Relaxed structures from a DFT study of Cl on O's site in a stack of amorphous Al2O3 between Mo(110) electrodes with 6.2 more O per nm²

They can include metastable forms and reference structures, such as a clean host or a free molecule. Learned potentials proposed many of the starting structures, and made any amorphous part.

A periodic cell (Al66ClMo80O112), relaxed in r2SCAN:
259
Lattice="10.3305 0 0 -0.961 10.8722 0 -0.2995 -0.2662 28.168" pbc="T T T"
Mo 1.575 2.394 0.025
Mo 9.344 2.922 0.017
Mo 4.018 4.498 0.046
Mo 8.775 5.761 0.05
Mo 0.959 7.762 0.02
Mo 6.857 1.075 0.108
Mo 4.228 1.629 0.137
Mo 1.051 5.225 0.099
Mo 3.388 9.922 0.105
Mo 0.789 10.572 0.112
Mo 3.557 7.184 0.181
Mo -0.465 9.531 2.137
Mo 7.256 10.136 2.127
Mo 2.92 0.694 2.238
Mo 0.27 1.36 2.249
Mo 7.93 1.988 2.207
Mo 2.652 3.41 2.197
Mo 7.676 4.753 2.184
Mo 5.061 5.408 2.248
Mo 2.413 6.111 2.229
Mo -0.23 6.847 2.232
Mo 7.441 7.482 2.178
Mo 4.826 8.13 2.202
Mo 5.308 2.699 2.251
Mo -0.011 4.049 2.251
Mo 2.154 8.849 2.269
Mo 4.614 10.795 2.262
Mo 9.397 0.347 4.416
Mo 3.884 4.423 4.443
Mo 6.287 6.462 4.414
Mo 0.988 7.839 4.419
Mo 8.665 8.524 4.431
Mo 6.802 1.018 4.462
Mo 4.136 1.695 4.468
Mo 1.481 2.388 4.453
Mo 9.161 3.088 4.452
Mo 6.535 3.716 4.46
Mo 1.224 5.132 4.456
Mo 8.909 5.788 4.46
Mo 3.637 7.152 4.45
Mo 6.04 9.188 4.459
Mo 3.418 9.859 4.465
Mo 0.748 10.539 4.452
Mo 2.691 3.394 6.647
Mo 5.065 5.413 6.624
Mo 7.482 7.528 6.612
Mo -0.446 9.56 6.616
Mo 2.968 0.67 6.712
Mo 0.291 1.39 6.664
Mo 7.992 2.01 6.713
Mo 5.38 2.682 6.671
Mo 0.028 4.092 6.7
Mo 7.713 4.772 6.669
Mo 2.437 6.115 6.652
Mo -0.228 6.834 6.704
Mo 4.866 8.12 6.699
Mo 2.218 8.831 6.704
Mo 7.249 10.217 6.74
Mo 5.628 -0.065 6.782
Mo 8.833 5.943 8.749
Mo 4.203 1.639 8.843
Mo 3.958 4.266 8.839
Mo 1.346 5.112 8.842
Mo 6.165 6.219 8.778
Mo 0.988 7.967 8.794
Mo 9.681 0.459 8.876
Mo 1.575 2.362 8.895
Mo 9.229 3.301 8.898
Mo 6.651 3.598 8.893
Mo 8.809 8.727 8.887
Mo 6.076 8.833 8.924
Mo 0.908 10.54 8.892
Mo 3.584 7.109 9.034
Mo 3.549 9.709 8.959
Mo 6.872 1.083 9.114
O 7.486 7.441 10.03
O -0.296 4.988 10.126
O 2.637 1.164 10.237
O 2.325 3.863 10.249
O 4.582 5.726 10.245
O 1.754 6.671 10.215
O 7.069 10.384 10.159
O 5.034 0.372 10.251
O -0.037 2.173 10.294
O 4.568 8.516 10.511
O 6.572 4.3 10.919
Al 0.236 6.561 11.314
O 7.28 1.543 11.504
Al 3.729 0.397 11.575
Al 2.778 3.24 11.801
Al 5.304 5.199 11.795
Al 7.615 7.284 11.79
Al 8.163 0.068 11.867
Al 7.374 3.176 11.989
Al -0.045 2.207 12.063
O 8.939 6.233 12.124
O 0.458 8.223 12.077
O 4.037 2.069 12.188
O 9.884 0.487 12.265
O 5.944 6.822 12.296
Al 4.636 8.181 12.337
O 8.059 8.938 12.303
Al -0.379 9.821 12.413
O 1.315 10.492 12.363
O 9.049 3.416 12.545
O 3.715 4.607 12.624
O 3.708 9.955 12.603
O 0.915 5.539 12.655
O 3.1 7.345 12.675
Al 2.019 8.845 12.768
O 1.449 2.771 12.908
O 6.142 3.845 13.27
Al 9.625 4.965 13.337
Al 2.513 5.812 13.324
O 6.591 10.58 13.562
Al 4.745 2.709 13.667
Al 7.822 9.396 14.023
Al 4.803 10.478 14.025
O 5.076 8.615 14.106
O 5.622 1.375 14.322
O -0.774 9.676 14.256
O 8.221 5.429 14.404
O 1.749 8.622 14.494
Al 1.785 3.281 14.745
O 0.133 4.176 14.818
Al 6.916 4.321 14.819
O 3.446 2.554 14.893
O 2.295 5.183 14.977
O 7.444 8.1 15.107
O 8.119 3.051 15.383
O -0.205 7.008 15.443
Al 0.179 8.764 15.444
O 6.04 6.018 15.621
Al 8.37 6.673 15.6
Al 5.658 7.812 15.58
O 3.753 10.453 15.559
Al 2.837 9.028 15.795
Al 4.643 1.386 15.916
O 5.753 3.547 16
Al 0.836 5.661 16.073
O 1.008 2.386 16.223
Al 9.684 3.236 16.256
O 3.978 7.813 16.369
O 1.395 9.332 16.753
Al 7.193 2.685 16.861
O 6.188 1.215 17.048
O 9.228 9.162 17.014
Al 5.84 5.067 17.114
O 6.293 9.169 17.147
O -0.341 4.773 17.19
O 3.41 1.225 17.333
O 8.093 6.711 17.346
O 1.75 6.555 17.413
Cl 3.589 4.427 17.453
O 8.826 2.164 17.589
Al 1.722 1.698 17.659
Al 7.803 8.415 17.722
O 7.29 4.289 17.752
Al 3.55 6.887 17.793
Al 5.81 10.678 17.925
Al 0.261 9.56 18.014
O 5.306 6.442 18.206
Al 8.755 5.285 18.505
O 1.113 0.315 18.586
Al 4.135 0.816 18.898
O 1.746 2.827 19.095
Al 1.177 6.811 19.086
O 4.465 10.489 19.093
O 7.759 0.379 19.32
Al 8.56 2.038 19.344
O 3.032 7.775 19.267
O 4.554 2.426 19.395
O 0.402 8.536 19.413
O -0.469 6.363 19.547
O 7.569 8.198 19.514
Al 3.169 3.781 19.574
Al 6.272 6.831 19.67
O 9.334 3.756 19.759
O 2.253 5.468 19.927
O 7.494 5.649 19.887
O 2.195 10.569 19.932
O 7.12 2.802 20.157
Al 0.517 3.067 20.338
Al 1.412 0.038 20.447
O -0.232 1.404 20.407
Al 9.223 7.926 20.408
Al 3.24 9.194 20.352
Al 6.596 0.048 20.688
O 4.938 6.592 20.799
Al 7.732 4.289 20.923
Al 5.407 2.902 20.952
Al 3.179 6.526 21.032
O 3.702 3.586 21.205
O -0.849 9.782 21.233
O 4.719 9.48 21.305
O 2.476 8.085 21.675
Al 9.467 0.428 21.848
O 5.941 1.375 21.82
O 6.12 4.372 21.843
O 1.966 0.791 21.904
O 6.917 10.417 21.916
O 1.055 3.571 21.965
O 9.038 7.509 22.183
O 8.815 4.666 22.293
O 8.773 2.044 22.387
Al 5.301 5.868 22.486
O 3.417 5.629 22.577
Al 5.872 9.091 22.595
Al 2.814 3.868 22.733
O 6.26 7.397 22.752
Al -0.489 3.379 22.87
Al 7.178 1.828 23.068
Al -1.04 9.107 23.152
Al 2.942 0.811 23.303
Al 8.888 6.101 23.282
O 3.698 2.439 23.444
Al 2.128 8.487 23.37
O -0.17 0.072 23.462
O 2.802 10.096 23.703
O 0.444 8.518 23.899
O 6.942 3.186 24.182
O -0.007 5.734 24.264
O 7.855 8.93 24.309
O 5.315 9.126 24.271
O 0.035 2.927 24.439
O 5.142 5.793 24.377
O 7.272 0.75 24.463
O 7.597 6.033 24.461
O 2.482 4.29 24.641
O 2.464 7.289 24.631
Al 6.597 7.57 24.63
Al 0.397 1.173 24.784
O 2.126 1.178 24.853
Al 3.44 5.837 25.022
Al 4.046 10.11 25.048
Al 6.423 4.685 25.073
Al 0.647 7.192 25.234
Al 7.382 10.429 25.234
Al 3.57 2.459 25.286
Al 0.757 4.387 25.34
O 4.828 0.981 25.407
Al 6.289 2.023 25.457
O 5.124 3.44 25.791
O 9.754 0.355 25.968
O 1.188 5.862 26.402
O 6.577 7.679 26.476
O -0.404 8.004 26.47
O 4.034 9.229 26.549
O 3.997 5.809 26.736
O 0.324 3.429 26.847
O 7.006 4.924 26.799
O 7.299 2.244 26.887
O 6.614 10.373 26.874
O 2.924 2.621 26.971
Mo 8.339 7.891 27.912
Mo 5.841 6.29 27.972
Mo 5.644 8.866 28.002
Mo 9.311 0.201 28.069
Mo 6.169 3.471 28.132

A periodic cell (Al66ClMo80O112), relaxed in HSE06:
259
Lattice="10.3305 0 0 -0.961 10.8722 0 -0.2995 -0.2662 28.168" pbc="T T T"
Mo 1.612 2.458 0.041
Mo 4.115 4.497 0.039
Mo 8.799 5.85 0.032
Mo 0.962 7.814 0.031
Mo 4.25 1.711 0.127
Mo 9.395 2.94 0.059
Mo 6.51 3.836 0.077
Mo 1.055 5.32 0.131
Mo 3.437 9.919 0.12
Mo 6.885 1.147 0.167
Mo 3.588 7.24 0.218
Mo 0.836 10.64 0.152
Mo 2.949 0.73 2.22
Mo 7.941 2.026 2.243
Mo 2.689 3.447 2.191
Mo 0 4.093 2.249
Mo 7.691 4.802 2.207
Mo 2.427 6.154 2.233
Mo -0.221 6.901 2.245
Mo 7.463 7.533 2.193
Mo 4.835 8.178 2.219
Mo -0.439 9.586 2.157
Mo 7.271 10.183 2.163
Mo 0.297 1.409 2.277
Mo 5.316 2.734 2.284
Mo 5.069 5.455 2.282
Mo 2.156 8.886 2.296
Mo 4.614 10.838 2.268
Mo 9.412 0.393 4.42
Mo 1.498 2.427 4.442
Mo 3.894 4.468 4.441
Mo 6.295 6.508 4.419
Mo 1.003 7.878 4.412
Mo 8.673 8.569 4.447
Mo 6.82 1.068 4.469
Mo 4.149 1.741 4.473
Mo 9.179 3.137 4.46
Mo 6.55 3.761 4.468
Mo 1.238 5.178 4.459
Mo 8.927 5.832 4.469
Mo 3.639 7.196 4.461
Mo 6.049 9.233 4.46
Mo 3.43 9.9 4.461
Mo 0.756 10.577 4.464
Mo 2.699 3.443 6.647
Mo 5.072 5.463 6.624
Mo 2.431 6.15 6.645
Mo 7.49 7.578 6.604
Mo -0.45 9.593 6.607
Mo 2.974 0.7 6.703
Mo 0.301 1.443 6.654
Mo 7.996 2.05 6.69
Mo 5.378 2.713 6.665
Mo 0.034 4.128 6.689
Mo 7.713 4.826 6.669
Mo -0.238 6.877 6.709
Mo 4.867 8.162 6.683
Mo 2.203 8.861 6.711
Mo 7.242 10.266 6.715
Mo 5.622 -0.042 6.769
Mo 8.825 5.978 8.721
Mo 9.7 0.531 8.835
Mo 4.202 1.664 8.839
Mo 3.893 4.282 8.828
Mo 1.33 5.15 8.836
Mo 6.115 6.271 8.773
Mo 0.978 8.022 8.784
Mo 0.896 10.593 8.849
Mo 1.587 2.406 8.888
Mo 9.242 3.365 8.879
Mo 6.636 3.616 8.852
Mo 6.031 8.821 8.899
Mo 8.719 8.834 8.873
Mo 3.551 9.746 8.933
Mo 3.554 7.147 9.008
Mo 6.845 1.214 9.122
O 7.537 7.381 9.996
O -0.309 5.03 10.114
O 7.295 10.229 10.054
O 5.021 0.387 10.229
O 2.631 1.181 10.21
O 4.55 5.753 10.192
O 1.732 6.697 10.183
O -0.032 2.196 10.258
O 2.306 3.892 10.251
O 4.539 8.526 10.483
O 6.558 4.361 10.863
O 7.35 1.44 11.314
Al 0.237 6.519 11.325
Al 3.702 0.355 11.542
Al 5.272 5.221 11.73
Al 8.23 -0.038 11.761
Al 7.393 3.11 11.764
Al 2.788 3.21 11.78
Al 7.625 7.255 11.764
Al -0.034 2.178 12.033
O 0.455 8.184 12.052
O 9.914 0.454 12.215
O 4.005 2.007 12.207
O 8.939 6.213 12.176
O 5.934 6.827 12.251
Al 4.62 8.175 12.326
O 8.074 8.923 12.254
O 1.315 10.443 12.347
Al -0.368 9.781 12.393
O 9.019 3.359 12.507
O 3.745 4.579 12.617
O 3.69 9.92 12.574
O 0.917 5.494 12.662
O 3.104 7.305 12.684
Al 2.003 8.795 12.776
O 1.454 2.748 12.895
O 6.212 3.606 13.152
Al 9.622 4.91 13.343
Al 2.515 5.768 13.343
O 6.573 10.557 13.441
Al 4.751 2.633 13.663
Al 7.823 9.41 13.969
Al 4.78 10.452 13.987
O 5.065 8.633 14.099
O -0.773 9.653 14.225
O 5.636 1.328 14.373
O 8.172 5.224 14.416
O 1.684 8.517 14.492
Al 7.124 3.856 14.637
Al 1.789 3.234 14.764
O 0.115 4.081 14.834
O 3.466 2.503 14.925
O 2.269 5.111 14.986
O 7.468 8.125 15.037
O 8.215 2.723 15.403
O -0.339 6.895 15.435
Al 0.082 8.65 15.429
Al 8.126 6.562 15.543
O 3.635 10.418 15.488
Al 5.655 7.935 15.623
O 6.122 6.225 15.68
Al 2.759 8.982 15.788
Al 4.591 1.289 15.941
O 5.894 3.624 15.897
Al 0.756 5.586 16.069
O 1.045 2.318 16.265
Al 9.714 3.112 16.322
O 3.931 7.807 16.35
O 1.316 9.252 16.741
Al 7.194 2.591 16.892
Al 6.001 5.126 17.027
O 9.182 9.113 16.999
O 6.112 1.166 17.07
O 6.301 9.114 17.066
O -0.352 4.668 17.218
O 8.044 6.614 17.343
O 1.747 6.436 17.418
O 3.437 1.238 17.473
Cl 3.711 4.2 17.588
Al 1.732 1.675 17.739
O 8.805 2.084 17.659
Al 7.782 8.329 17.691
O 7.293 4.185 17.787
Al 3.536 6.87 17.759
Al 5.664 10.536 17.939
Al 0.192 9.55 17.993
O 5.261 6.378 18.19
Al 8.745 5.198 18.535
O 1.115 0.281 18.639
O 4.179 9.935 18.641
Al 4.136 0.486 18.917
O 1.626 2.84 19.118
Al 1.121 6.838 19.067
O 7.501 0.351 19.327
O 2.946 7.625 19.286
Al 8.448 1.947 19.383
O 0.304 8.552 19.424
O -0.521 6.365 19.509
O 7.53 8.15 19.481
Al 2.823 4.03 19.563
Al 6.244 6.787 19.639
O 9.265 3.738 19.794
O 7.452 5.6 19.9
O 2.146 10.338 19.939
O 5.047 1.386 20.044
O 2.055 5.52 20.039
Al 3.365 9.113 20.232
O 7.115 2.731 20.338
O 9.907 1.338 20.376
Al 0.38 2.929 20.369
Al 9.143 7.877 20.414
Al 0.484 10.656 20.469
Al 6.449 0.422 20.844
O 4.917 6.661 20.783
O 3.735 3.507 20.904
Al 7.707 4.277 20.985
Al 3.156 6.558 21.012
Al 5.402 2.809 21.158
O 4.721 9.678 21.224
O -0.897 9.73 21.292
O 2.578 8.101 21.698
O 1.901 0.746 21.839
Al 9.482 0.436 21.898
O 1.074 3.543 21.917
O 6.081 4.409 21.908
O 6.893 10.564 21.964
O 9.009 7.485 22.202
O 6.04 1.533 22.271
O 8.821 4.681 22.329
O 8.928 2.088 22.505
O 3.434 5.538 22.462
Al 5.29 5.934 22.485
Al 5.84 9.214 22.529
Al 2.833 3.843 22.564
O 6.207 7.503 22.732
Al -0.408 3.471 22.94
Al 2.91 0.82 23.232
Al -1.042 9.092 23.176
Al 7.388 1.92 23.288
O 3.661 2.459 23.29
Al 8.869 6.111 23.326
Al 2.167 8.504 23.373
O -0.131 0.055 23.508
O 2.784 10.137 23.708
O 0.466 8.484 23.877
O 5.318 9.244 24.23
O -0.018 5.705 24.298
O 7.121 3.296 24.35
O 5.113 5.903 24.376
O 7.87 8.96 24.358
O 0.111 2.95 24.492
O 7.557 6.121 24.47
O 2.488 7.276 24.614
Al 6.549 7.665 24.609
O 7.376 0.84 24.662
O 2.527 4.28 24.657
Al 0.436 1.181 24.8
O 2.164 1.238 24.801
Al 4.069 10.237 25.017
Al 6.412 4.778 25.095
Al 3.443 5.835 25.095
Al 3.551 2.559 25.2
Al 0.677 7.186 25.232
Al 7.455 10.452 25.315
O 4.829 1.098 25.38
Al 0.811 4.392 25.387
Al 6.286 2.136 25.53
O 5.082 3.543 25.66
O 9.867 0.337 26.031
O 1.267 5.874 26.401
O 6.554 7.743 26.493
O -0.368 8 26.477
O 4.103 9.428 26.556
O 4.03 5.848 26.797
O 0.319 3.488 26.914
O 6.977 4.987 26.852
O 7.266 2.334 26.992
O 2.936 2.679 26.961
O 6.717 10.422 26.978
Mo 8.355 7.887 27.9
Mo 5.845 6.372 28.003
Mo 5.65 8.933 28.026
Mo 9.344 0.288 28.11
